Relaxed surfaces of Ni4SnZn3 (C2/m)

Miller indices refer to the conventional cell with roughly a = 8.5 Å, b = 5.6 Å, c = 8.5 Å, beta = 91.0°. A slab's termination, or an adsorbate's site, needn't be the most stable one. Unless it was free, the lattice is the bulk crystal's, which may come from another functional.

A (001) slab with Sn2Zn2 beyond the crystal's formula (8 Ni, 4 Sn and 8 Zn atoms), relaxed in r2SCAN:
20
Lattice="5.1011 0 0 2.1073 4.6455 0 0 0 25.0002" pbc="T T F"
Sn 5.888 3.794 7.131
Zn 3.241 2.089 7.405
Sn 0.943 0.608 9.23
Ni 3.511 0.605 9.363
Ni 2.001 2.948 9.363
Zn 4.541 2.927 9.521
Zn 2.528 1.63 11.45
Ni 5.052 1.591 11.531
Ni 3.536 3.943 11.531
Zn 6.088 3.923 11.457
Zn 0.368 0.237 13.543
Ni 2.92 0.217 13.47
Zn 3.927 2.531 13.55
Ni 1.404 2.569 13.47
Zn 1.914 1.234 15.479
Ni 4.454 1.212 15.637
Ni 2.944 3.556 15.637
Sn 5.512 3.552 15.77
Zn 3.214 2.072 17.595
Sn 0.568 0.366 17.869

A (001) slab with Sn5Zn3 beyond the crystal's formula (28 Ni, 12 Sn and 24 Zn atoms), relaxed in r2SCAN:
64
Lattice="5.1011 0 0 0.8866 9.291 0 0 0 33.3416" pbc="T T F"
Sn 3.622 1.136 7.234
Sn 1.042 3.121 7.424
Sn 3.749 4.149 9.105
Sn 1.791 8.656 9.089
Ni 4.88 1.748 9.423
Zn 4.915 6.545 9.446
Ni 4.338 8.872 9.358
Zn 2.266 1.848 9.587
Zn 0.53 3.053 11.331
Zn 1.869 5.37 11.382
Ni 0.793 7.667 11.4
Zn 3.355 7.656 11.362
Ni 1.38 0.629 11.466
Zn 3.949 0.737 11.464
Ni 3.109 3.127 11.488
Ni 4.436 5.309 11.481
Zn 1.964 2.055 13.402
Ni 4.55 2.075 13.439
Ni 0.886 4.329 13.416
Ni 2.369 6.711 13.402
Zn 4.892 6.698 13.445
Ni 3.82 8.987 13.444
Zn 3.463 4.369 13.548
Zn 1.292 8.979 13.487
Ni 1.017 1.025 15.504
Ni 2.465 3.296 15.55
Zn 2.963 7.941 15.545
Ni 5.446 7.946 15.546
Sn 3.576 0.994 15.596
Zn 5.097 3.298 15.559
Sn 1.451 5.63 15.593
Ni 3.993 5.695 15.573
Sn 3.515 4.298 17.745
Sn 1.426 8.953 17.749
Zn 1.994 1.994 17.782
Ni 4.626 1.996 17.792
Ni 0.973 4.267 17.838
Ni 2.531 6.637 17.795
Zn 5.015 6.643 17.797
Ni 3.985 8.888 17.769
Zn 3.628 0.923 19.794
Ni 1.104 0.963 19.926
Ni 2.541 3.218 19.903
Zn 5.127 3.238 19.939
Zn 1.585 5.604 19.855
Ni 4.158 5.596 19.898
Zn 3.086 7.885 19.896
Ni 5.609 7.873 19.94
Ni 3.982 2.166 21.853
Zn 3.143 4.555 21.878
Ni 0.61 4.663 21.876
Ni 2.083 6.916 21.942
Ni 3.542 9.274 21.861
Zn 1.46 2.239 22.011
Zn 4.622 6.927 21.979
Zn 1.008 9.214 21.96
Zn 4.825 3.444 23.755
Ni 2.211 3.544 23.918
Zn 3.063 8.039 23.895
Ni 3.639 5.711 23.984
Sn 3.342 1.143 24.236
Sn 1.086 5.927 24.253
Sn 0.949 2.172 25.918
Sn 3.469 4.156 26.108

A (001) slab with Ni2Sn5Zn7 beyond the crystal's formula (30 Ni, 12 Sn and 28 Zn atoms), relaxed in r2SCAN:
70
Lattice="5.1011 0 0 0.8866 9.291 0 0 0 33.4787" pbc="T T F"
Sn 3.75 1.134 7.197
Sn 1.782 5.202 7.172
Zn 1.101 2.542 7.433
Zn 3.604 7.037 7.779
Sn 3.772 4.17 9.23
Sn 1.818 8.706 9.235
Ni 4.408 8.753 9.252
Ni 4.944 1.764 9.439
Ni 1.211 4.023 9.491
Zn 5.469 6.388 9.47
Zn 2.384 1.759 9.588
Zn 3.484 7.605 11.378
Ni 1.459 0.618 11.536
Zn 3.996 0.688 11.479
Zn 0.447 2.954 11.522
Ni 4.554 5.273 11.504
Zn 1.968 5.364 11.455
Ni 0.89 7.674 11.506
Ni 2.997 3.059 11.554
Zn 1.894 2.044 13.521
Ni 4.45 2.066 13.519
Ni 0.898 4.35 13.505
Ni 2.389 6.733 13.45
Zn 4.906 6.698 13.499
Ni 3.832 8.989 13.486
Zn 3.473 4.385 13.563
Zn 1.303 9.002 13.567
Ni 0.975 1.025 15.615
Ni 2.482 3.323 15.596
Zn 5.102 3.296 15.62
Ni 3.995 5.694 15.618
Zn 2.963 7.945 15.608
Ni 5.437 7.961 15.612
Sn 3.538 0.996 15.678
Sn 1.455 5.654 15.652
Sn 3.553 4.297 17.8
Sn 1.421 8.929 17.827
Zn 1.989 1.996 17.859
Ni 4.61 1.969 17.883
Ni 1.015 4.267 17.864
Ni 2.541 6.622 17.866
Zn 5.015 6.638 17.871
Ni 3.983 8.889 17.86
Zn 3.618 0.907 19.916
Zn 1.574 5.582 19.912
Ni 1.092 0.943 19.973
Ni 2.641 3.226 19.96
Zn 5.197 3.248 19.957
Ni 4.146 5.594 19.993
Zn 3.072 7.886 19.98
Ni 5.589 7.85 20.028
Ni 4.094 2.233 21.924
Ni 0.531 4.674 21.943
Ni 2.537 0.019 21.975
Zn 1.543 2.338 21.956
Zn 3.096 4.605 21.999
Ni 1.986 6.91 21.973
Zn 0.909 9.219 22.023
Zn 4.494 6.979 22.101
Zn 4.708 3.534 23.89
Ni 0.78 1.269 23.988
Ni 2.147 3.528 24.039
Zn 2.509 8.196 24.008
Sn 3.319 1.123 24.249
Ni 3.57 5.831 24.227
Sn 1.059 5.877 24.244
Zn 4.374 7.546 25.699
Zn 0.889 2.75 26.045
Sn 0.208 0.09 26.307
Sn 3.341 4.159 26.282

A (001) slab (16 Ni, 4 Sn and 12 Zn atoms), relaxed in r2SCAN:
32
Lattice="5.1011 0 0 2.1073 4.6455 0 0 0 29.1324" pbc="T T F"
Sn 1.171 0.755 6.86
Zn 4.776 3.078 7.225
Ni 3.728 0.754 7.381
Ni 2.227 3.084 7.381
Ni 5.339 1.762 9.266
Ni 3.81 4.135 9.266
Zn 2.764 1.781 9.354
Zn 6.337 4.084 9.371
Zn 0.668 0.431 11.328
Zn 4.253 2.741 11.287
Ni 3.174 0.427 11.367
Ni 1.7 2.714 11.367
Ni 4.827 1.486 13.387
Ni 3.347 3.782 13.387
Zn 2.355 1.518 13.468
Sn 5.905 3.806 13.531
Sn 0.801 0.516 15.601
Ni 3.359 0.54 15.746
Ni 1.879 2.836 15.746
Zn 4.351 2.804 15.664
Zn 2.454 1.581 17.845
Ni 5.007 1.608 17.765
Ni 3.533 3.895 17.765
Zn 6.038 3.891 17.804
Zn 0.37 0.238 19.762
Zn 3.942 2.541 19.778
Ni 2.896 0.188 19.866
Ni 1.367 2.56 19.866
Ni 4.479 1.238 21.751
Ni 2.978 3.568 21.751
Zn 1.93 1.244 21.907
Sn 5.536 3.567 22.272

A (001) slab with Ni2Sn6Zn6 beyond the crystal's formula (26 Ni, 12 Sn and 24 Zn atoms), relaxed in r2SCAN:
62
Lattice="5.1011 0 0 0.8866 9.291 0 0 0 33.3416" pbc="T T F"
Sn 3.827 9.021 7.5
Sn 2.777 6.36 8.541
Sn 4.15 3.691 8.997
Sn 1.203 9.058 9.242
Ni 1.56 4.224 9.407
Zn 2.142 1.791 9.462
Zn 5.335 6.438 9.514
Zn 0.428 3.022 11.36
Ni 2.957 3.098 11.373
Ni 4.385 5.297 11.376
Zn 3.422 7.68 11.354
Ni 1.36 0.653 11.495
Zn 3.89 0.766 11.454
Zn 1.86 5.425 11.474
Ni 0.894 7.743 11.498
Zn 1.903 2.086 13.403
Ni 4.477 2.115 13.425
Ni 0.816 4.367 13.447
Zn 4.878 6.7 13.395
Ni 3.781 9.006 13.446
Zn 3.406 4.386 13.456
Ni 2.354 6.75 13.47
Zn 1.264 9.027 13.532
Ni 1.011 1.041 15.51
Ni 2.479 3.318 15.489
Ni 3.991 5.676 15.5
Ni 5.428 7.939 15.518
Sn 3.565 1.001 15.61
Zn 5.095 3.294 15.573
Sn 1.451 5.639 15.628
Zn 2.972 7.944 15.573
Sn 3.526 4.292 17.732
Sn 1.426 8.944 17.713
Zn 1.996 1.998 17.768
Ni 0.979 4.251 17.831
Ni 2.55 6.644 17.823
Zn 5.006 6.639 17.769
Ni 3.987 8.907 17.842
Ni 4.612 1.974 17.853
Zn 1.612 5.557 19.809
Ni 1.174 0.925 19.894
Zn 3.685 0.906 19.886
Ni 2.614 3.177 19.916
Zn 5.188 3.206 19.938
Ni 4.197 5.577 19.895
Ni 5.623 7.833 19.871
Zn 3.1 7.883 19.946
Ni 0.63 4.64 21.846
Ni 1.983 6.84 21.843
Zn 3.202 4.526 21.887
Zn 1.017 9.158 21.868
Ni 4.134 2.194 21.968
Zn 1.562 2.27 21.981
Zn 4.556 6.903 21.987
Ni 3.593 9.286 21.965
Zn 2.643 8.146 23.827
Ni 0.43 1.068 23.934
Zn 4.949 3.501 23.879
Sn 1.673 5.525 24.1
Sn 2.941 1.601 24.344
Sn 5.201 8.223 24.8
Sn 4.151 5.562 25.841

A (001) slab with Zn8 beyond the crystal's formula (8 Ni, 2 Sn and 14 Zn atoms), relaxed in r2SCAN:
24
Lattice="5.1011 0 0 2.1073 4.6455 0 0 0 24.7874" pbc="T T F"
Zn 4.808 1.457 6.732
Zn 3.313 3.777 6.732
Zn 2.252 1.451 7.114
Zn 5.856 3.774 7.152
Zn 0.308 0.199 9.128
Zn 3.884 2.503 9.142
Ni 2.806 0.196 9.221
Ni 1.338 2.474 9.221
Zn 2.341 1.508 11.29
Ni 4.82 1.458 11.254
Ni 3.319 3.787 11.254
Sn 5.868 3.781 11.339
Sn 0.839 0.541 13.449
Ni 3.388 0.535 13.533
Zn 4.366 2.814 13.497
Ni 1.886 2.864 13.533
Zn 2.823 1.819 15.645
Ni 5.369 1.848 15.566
Ni 3.901 4.126 15.566
Zn 6.398 4.123 15.66
Zn 0.851 0.548 17.636
Zn 4.455 2.871 17.673
Zn 3.393 0.545 18.055
Zn 1.898 2.865 18.055

A (001) slab with Sn5Zn5 beyond the crystal's formula (28 Ni, 12 Sn and 26 Zn atoms), relaxed in r2SCAN:
66
Lattice="5.1011 0 0 -0.8866 9.291 0 0 0 33.4787" pbc="T T F"
Zn 3.092 3.149 7.122
Sn 0.555 3.882 7.171
Sn 3.084 0.541 7.763
Sn 2.939 5.28 9.207
Sn 0.56 0.386 9.325
Ni 1.804 2.776 9.341
Zn 4.339 2.755 9.527
Ni 0.392 5.059 9.473
Zn 1.125 7.402 9.525
Zn 2.581 1.599 11.387
Zn -0.547 6.284 11.438
Zn 1.007 3.859 11.485
Ni 3.546 3.976 11.47
Ni 1.984 6.24 11.511
Zn 3.04 8.55 11.492
Ni 0.052 1.568 11.578
Ni 0.508 8.606 11.57
Ni 2.91 0.298 13.493
Ni 1.493 2.55 13.524
Zn 4.007 2.577 13.489
Ni -0.05 4.903 13.471
Zn 2.527 4.893 13.53
Zn 0.968 7.212 13.524
Ni 3.546 7.184 13.488
Zn 0.396 0.269 13.607
Zn 2.077 1.348 15.639
Ni 4.543 1.339 15.626
Ni 3.101 3.606 15.598
Ni 1.59 5.964 15.573
Zn 4.207 5.984 15.601
Ni 0.106 8.256 15.626
Sn 0.558 3.645 15.678
Sn 2.666 8.289 15.654
Sn 0.545 0.356 17.825
Sn 2.653 4.999 17.801
Zn 1.134 7.296 17.84
Ni 3.105 0.388 17.853
Ni 1.621 2.68 17.906
Zn 4.104 2.66 17.878
Ni 0.11 5.038 17.881
Ni 3.769 7.305 17.853
Zn 0.684 3.751 19.949
Zn 2.815 8.375 19.872
Zn 2.243 1.432 19.955
Ni 4.766 1.46 19.991
Ni 3.261 3.741 20.008
Ni 1.718 6.094 19.955
Zn 4.305 6.067 19.99
Ni 0.301 8.346 19.986
Ni 2.703 0.038 21.908
Ni 3.159 7.076 21.901
Zn 0.171 0.094 21.987
Ni 1.227 2.404 21.968
Zn 3.757 2.36 22.041
Ni -0.335 4.668 22.009
Zn 2.204 4.785 21.994
Zn 0.63 7.045 22.091
Zn 2.085 1.242 23.954
Ni 2.819 3.585 24.006
Zn 3.973 5.889 23.952
Ni 1.407 5.868 24.138
Sn 2.651 8.258 24.154
Sn 0.271 3.364 24.271
Sn 0.127 8.104 25.716
Sn 2.656 4.762 26.308
Zn 0.118 5.495 26.356

A (001) slab with Ni4Sn4 beyond the crystal's formula (12 Ni, 6 Sn and 6 Zn atoms), relaxed in r2SCAN:
24
Lattice="5.1011 0 0 2.1073 4.6455 0 0 0 25.0654" pbc="T T F"
Sn 2.239 1.443 6.357
Ni 4.76 1.472 7.167
Ni 3.306 3.727 7.167
Sn 5.868 3.781 7.258
Sn 0.859 0.554 9.273
Zn 4.36 2.81 9.402
Ni 3.399 0.533 9.522
Ni 1.89 2.875 9.522
Ni 5.062 1.622 11.482
Ni 3.568 3.94 11.482
Zn 2.5 1.611 11.569
Zn 6.073 3.914 11.557
Zn 0.382 0.246 13.508
Zn 3.955 2.549 13.497
Ni 2.887 0.22 13.583
Ni 1.394 2.539 13.583
Ni 4.566 1.285 15.544
Ni 3.057 3.627 15.544
Zn 2.095 1.35 15.663
Sn 5.597 3.607 15.792
Sn 0.588 0.379 17.808
Ni 3.149 0.434 17.898
Ni 1.696 2.689 17.898
Sn 4.216 2.717 18.709

A (001) slab with Ni8Sn8 beyond the crystal's formula (32 Ni, 14 Sn and 18 Zn atoms), relaxed in r2SCAN:
64
Lattice="5.1011 0 0 0.8866 9.291 0 0 0 29.229" pbc="T T F"
Sn 3.473 4.168 6.62
Sn 1.524 9.054 6.629
Sn 5.073 6.597 6.694
Zn 2.065 1.958 7.108
Ni 0.954 4.232 7.236
Ni 2.536 6.635 7.191
Ni 4.022 8.905 7.245
Ni 4.636 1.994 7.294
Ni 4.311 5.362 9.013
Ni 0.795 7.79 9.005
Ni 2.878 3.138 9.149
Ni 1.346 0.724 9.151
Zn 0.411 3.029 9.35
Zn 3.419 7.659 9.336
Sn 3.889 0.779 9.383
Sn 1.765 5.446 9.353
Sn 3.892 4.085 11.39
Zn 5.295 6.449 11.448
Sn 1.762 8.706 11.384
Zn 2.316 1.797 11.463
Ni 4.953 1.748 11.583
Ni 1.349 4.066 11.567
Ni 2.826 6.387 11.579
Ni 4.321 8.721 11.592
Ni 1.462 0.713 13.571
Zn 3.969 0.735 13.631
Zn 0.399 3.036 13.637
Ni 2.944 3.02 13.572
Zn 1.857 5.374 13.627
Ni 4.452 5.365 13.578
Ni 0.835 7.663 13.576
Zn 3.387 7.675 13.635
Zn 1.843 2.095 15.592
Zn 3.373 4.396 15.598
Zn 4.842 6.747 15.594
Zn 1.271 9.048 15.602
Ni 4.398 2.11 15.657
Ni 0.779 4.418 15.658
Ni 2.292 6.758 15.653
Ni 3.777 9.057 15.651
Ni 2.389 3.382 17.646
Ni 3.907 5.7 17.637
Ni 0.892 1.064 17.662
Ni 5.403 8.035 17.65
Sn 3.45 1.046 17.84
Zn 5.026 3.334 17.766
Sn 1.365 5.716 17.845
Zn 2.934 7.973 17.781
Sn 3.453 4.352 19.846
Zn 1.83 2.101 19.879
Zn 4.81 6.763 19.894
Sn 1.363 8.976 19.876
Ni 4.464 1.993 20.08
Ni 0.895 4.407 20.078
Ni 2.333 6.632 20.224
Ni 3.918 9.06 20.216
Ni 2.707 3.137 21.935
Ni 1.288 0.899 21.993
Ni 4.207 5.516 21.984
Ni 5.693 7.786 22.038
Zn 5.277 3.172 22.121
Sn 3.156 7.824 22.535
Sn 3.87 0.963 22.609
Sn 1.604 5.368 22.6
